Relaxed surfaces of Ba2Lu2O5 (Ima2)

Miller indices refer to the conventional cell with roughly a = 16.6 Å, b = 6.3 Å, c = 6.1 Å. A slab's termination, or an adsorbate's site, needn't be the most stable one. Unless it was free, the lattice is the bulk crystal's, which may come from another functional.

A (211) slab (12 Ba, 12 Lu and 30 O atoms), relaxed in r2SCAN with the first 18 atoms held:
54
Lattice="8.8004 0 0 -0.1273 9.3712 0 0 0 26.612" pbc="T T F"
O 4.372 8.172 11.784
Lu 2.164 8.352 11.844
Lu 6.564 8.352 11.844
O 1.214 3.64 11.894
O -0.028 8.503 11.96
O 6.491 1.164 12.578
Ba 8.699 5.786 12.893
O 2.672 0.899 13.077
Ba 4.499 5.695 13.066
Lu 1.815 2.698 13.666
O 2.195 7.158 13.691
O 6.596 7.489 13.867
Lu 6.841 2.413 14.203
O 6.491 4.458 14.329
Ba 4.298 8.918 14.558
O 0.063 2.158 14.681
Ba 0.099 8.826 14.73
O 2.672 4.193 14.828
O -0.009 0.625 7.954
O 4.412 0.821 7.959
Lu 6.621 1.134 8.173
Lu 2.16 1.204 8.17
O 6.127 6.193 8.31
O 1.876 3.064 8.902
Ba 8.421 7.496 9.048
Ba 4.264 7.739 9.031
O 6.746 2.772 9.398
Lu 6.136 4.794 9.764
O 6.464 9.173 9.76
O 2.276 0.231 9.975
Lu 2.271 4.517 10.304
O 1.856 6.568 10.351
Ba 8.762 1.594 10.749
O 4.298 4.355 10.735
Ba 4.498 1.598 10.894
O 6.927 6.209 11.106
Lu 2.226 6.124 15.692
Lu 6.633 6.142 15.721
O 0.035 6.192 15.656
O 4.43 6.377 15.792
O 6.08 1.534 15.919
O 2.512 1.748 16.292
Ba 4.305 3.539 16.718
O 2.089 8.032 16.881
Ba 0.316 3.362 16.974
O 6.685 7.982 17.066
O 6.771 5.085 17.606
Lu 6.6 0.519 17.661
O 2.186 5.163 17.691
Lu 2.314 0.475 17.788
O 0.026 0.783 18.071
Ba -0.025 6.805 18.185
Ba 4.392 6.968 18.214
O 4.511 0.261 18.37

A (010) slab (16 Ba, 16 Lu and 40 O atoms), relaxed in r2SCAN:
72
Lattice="6.1322 0 0 0 16.5497 0 0 0 28.3684" pbc="T T F"
O 1.96 8.349 8.409
O 1.96 16.475 8.409
Lu 0.252 12.412 8.748
O 2.211 12.412 8.688
O 5.811 2.178 9.131
O 5.811 6.096 9.131
Ba 3.153 1.785 9.383
Ba 3.153 6.49 9.383
Lu 0.18 0.067 9.495
Lu 0.18 8.207 9.495
Ba 3.108 10.214 9.591
O 5.921 10.562 9.594
O 5.921 14.263 9.594
Ba 3.108 14.61 9.591
Lu 0.105 4.137 9.781
O 2.128 4.137 10.317
O 4.504 0.088 10.966
O 4.504 8.187 10.966
O 1.359 0.239 11.19
O 1.359 8.036 11.19
O 5.23 4.137 11.623
Lu 3.202 4.137 12.122
O 2.796 10.561 12.224
O 2.796 14.263 12.224
Ba 6.09 10.058 12.416
Ba 6.09 14.766 12.416
Lu 3.004 8.309 12.617
Lu 3.004 16.516 12.617
Ba 6.048 1.806 12.755
Ba 6.048 6.469 12.755
O 2.943 2.263 12.985
O 2.943 6.012 12.985
Lu 3.192 12.412 13.071
O 5.255 12.412 13.459
O 4.599 8.488 14.101
O 4.599 16.337 14.101
O 1.533 8.488 14.267
O 1.533 16.337 14.267
O 2.189 12.412 14.91
Lu 0.126 12.412 15.297
O 6.009 2.263 15.383
O 6.009 6.012 15.383
Ba 2.982 1.806 15.613
Ba 2.982 6.469 15.613
Lu 6.07 8.309 15.751
Lu 6.07 16.516 15.751
Ba 3.024 10.058 15.952
Ba 3.024 14.766 15.952
O 5.862 10.561 16.144
O 5.862 14.263 16.144
Lu 0.136 4.137 16.246
O 2.163 4.137 16.745
O 4.425 0.239 17.179
O 4.425 8.036 17.179
O 1.438 0.088 17.402
O 1.438 8.187 17.402
O 5.194 4.137 18.052
Lu 3.171 4.137 18.588
Ba 0.042 10.214 18.777
O 2.855 10.562 18.774
O 2.855 14.263 18.774
Ba 0.042 14.61 18.777
Lu 3.246 0.067 18.874
Lu 3.246 8.207 18.874
Ba 0.086 1.785 18.985
Ba 0.086 6.49 18.985
O 2.745 2.178 19.238
O 2.745 6.096 19.238
Lu 3.318 12.412 19.62
O 5.277 12.412 19.681
O 5.026 8.349 19.96
O 5.026 16.475 19.96

A (110) slab (16 Ba, 16 Lu and 40 O atoms), relaxed in r2SCAN with the first 26 atoms held:
72
Lattice="9.372 0 0 -4.0123 11.5895 0 0 0 27.5956" pbc="T T F"
Lu 4.693 4.662 11.916
Lu 2.687 10.457 11.916
O 6.504 5.675 12.037
O 4.498 11.47 12.037
O 0.239 4.973 12.23
O -1.767 10.768 12.23
O 1.261 2.082 12.283
O -0.746 7.877 12.283
Ba 3.739 1.292 13.297
Ba 1.733 7.087 13.297
O 3.21 4.535 13.367
O 1.204 10.33 13.367
Lu 1.11 3.67 13.798
Lu -0.896 9.465 13.798
O 8.297 3.051 14.229
O 6.29 8.846 14.229
Ba 0.514 0.176 14.299
Ba -1.492 5.971 14.299
O 1.973 2.329 15.313
O -0.033 8.123 15.313
O 0.989 5.233 15.365
O -1.017 11.027 15.365
O 5.003 1.911 15.558
O 2.997 7.706 15.558
Lu 7.052 2.235 15.68
Lu 5.046 8.029 15.68
Lu 6.014 8.646 8.243
O 5.947 2.174 8.292
O 4.06 8.202 8.264
Ba 7.738 0.308 8.379
Ba 6.189 4.678 8.566
O -2.334 7.36 9.386
O -3.138 10.218 9.434
O -0.218 1.617 9.614
O -1.103 4.478 9.613
O 2.787 1.215 9.774
Lu 4.798 1.461 9.828
O 0.869 7.147 9.826
Lu 2.921 7.269 9.773
Ba 1.409 3.663 9.966
O 3.78 5.365 10.146
Ba -0.383 9.537 10.236
O 1.745 11.198 10.181
Lu 1.07 0.409 10.817
Lu -0.875 6.203 10.807
O 5.216 2.693 11.481
O 3.233 8.452 11.5
Ba 7.895 2.731 11.643
Ba 5.876 8.477 11.758
Ba 3.738 4.519 15.836
Ba 1.744 10.294 15.958
O 5.838 6.104 16.067
O 7.881 0.381 16.156
Lu 3.164 1.13 16.781
Lu 1.09 6.895 16.791
Ba 0.612 3.447 17.36
O 5.357 9.196 17.406
O 7.297 3.356 17.453
Ba -1.112 9.279 17.623
O -0.819 6.37 17.747
O 1.27 0.902 17.841
Lu 6.771 5.389 17.819
Lu 5 11.246 17.778
O 1.378 8.615 18.009
O 0.372 11.445 17.959
O 3.7 2.925 18.204
O 2.328 5.581 18.166
Ba 5.894 1.267 19.038
Ba 3.398 8.461 19.156
O 5.28 5.567 19.319
O 3.638 11.049 19.282
Lu 3.55 4.55 19.351

A (011) slab (12 Ba, 12 Lu and 30 O atoms), relaxed in r2SCAN with the first 18 atoms held:
54
Lattice="8.8004 0 0 -4.4002 8.2748 0 0 0 27.2988" pbc="T T F"
O 6.746 2.272 12.298
O -2.055 6.003 12.298
Lu 2.069 4.137 12.538
Lu 2.546 0 12.674
Lu 6.946 0 12.674
O 0.354 0.188 12.706
O 0.354 8.087 12.706
O 2.927 2.272 12.863
O 2.927 6.003 12.863
Lu -1.705 4.137 13.146
O 0.318 4.137 13.688
Ba 4.68 1.773 14.805
Ba 4.68 6.502 14.805
O 6.977 0.188 14.866
O 5.996 4.137 14.931
O -1.823 8.087 14.866
Ba 0.481 1.773 15
Ba 0.481 6.502 15
Lu 6.193 4.137 8.024
O 2.073 2.174 8.207
O 2.073 6.101 8.207
Lu 2.41 0.092 8.386
Lu 2.41 8.183 8.386
O 4.605 0.158 8.469
O -4.195 8.116 8.469
O 6.925 2.354 8.634
O -1.875 5.921 8.634
Lu 2.48 4.137 8.699
O 4.514 4.137 9.171
Ba 0.124 1.831 10.248
Ba 0.124 6.444 10.248
O 2.455 0.158 10.495
Ba 4.767 1.81 10.482
Ba 4.767 6.465 10.482
O 2.455 8.117 10.495
O 1.507 4.137 10.568
O 2.41 2.195 16.921
Lu -2.199 4.137 16.929
O 2.41 6.08 16.921
Lu 7.056 0.072 17.056
Lu -1.744 8.202 17.056
O 4.852 0.243 17.178
O -3.949 8.031 17.178
O 7.484 2.295 17.32
O -1.317 5.98 17.32
Lu 2.869 4.137 17.562
O 4.896 4.137 18.178
Ba 0.594 1.894 19.076
Ba 0.594 6.381 19.076
O 2.593 0.112 19.302
Ba 4.829 1.611 19.255
O 1.75 4.137 19.251
Ba 4.829 6.664 19.255
O 2.593 8.163 19.302
